Relaxed structures: R3m MoS2(0001) on P63/mmc MoTe2(0001)

4 cells of MoS2(0001) on 3 of MoTe2(0001), with [11-20] along [1-100]; the film is strained by −3.4% and −3.4% in the plane and +2.1% along its normal. The learned potential PET-MAD placed the film on the substrate, for up to three pairs of terminations. DFT then relaxed up to 6 Å on each side of the interface, with the rest of the substrate held and the rest of the film rigid, and the same atoms of each slab alone.

The strained slab of R3m MoS2(0001) alone (16 Mo and 32 S atoms), relaxed in r2SCAN+rVV10:
48
Lattice="0 6.1415 0 -5.3187 -3.0708 0 0 0 35.84" pbc="T T F"
S -3.536 -0.147 6.955
S -0.876 1.389 6.955
S -3.537 2.924 6.955
S -0.877 4.459 6.955
Mo -5.31 -0.149 8.543
Mo -2.651 1.387 8.543
Mo -5.31 2.922 8.543
Mo -2.651 4.457 8.543
S -3.536 -0.148 10.131
S -0.877 1.388 10.13
S -3.537 2.924 10.13
S -0.876 4.459 10.131
S -4.421 -1.682 13.169
S -1.762 -0.147 13.169
S -4.421 1.389 13.169
S -1.762 2.924 13.169
Mo -3.535 -0.147 14.757
Mo -0.876 1.389 14.757
Mo -3.535 2.924 14.757
Mo -0.876 4.46 14.757
S -4.42 -1.681 16.345
S -1.761 -0.145 16.345
S -4.42 1.39 16.345
S -1.761 2.926 16.345
S -5.308 -0.147 19.499
S -2.648 1.389 19.499
S -5.308 2.924 19.499
S -2.648 4.46 19.499
Mo -4.421 -1.682 21.087
Mo -1.762 -0.147 21.087
Mo -4.421 1.389 21.087
Mo -1.762 2.924 21.087
S -5.307 -0.145 22.674
S -2.647 1.39 22.674
S -5.307 2.926 22.674
S -2.647 4.461 22.674
S -3.54 -0.141 25.709
S -0.88 1.394 25.709
S -3.54 2.93 25.709
S -0.88 4.465 25.709
Mo -5.314 -0.143 27.296
Mo -2.654 1.392 27.296
Mo -5.314 2.928 27.296
Mo -2.654 4.463 27.296
S -3.539 -0.141 28.886
S -0.88 1.394 28.886
S -3.539 2.93 28.886
S -0.88 4.465 28.886
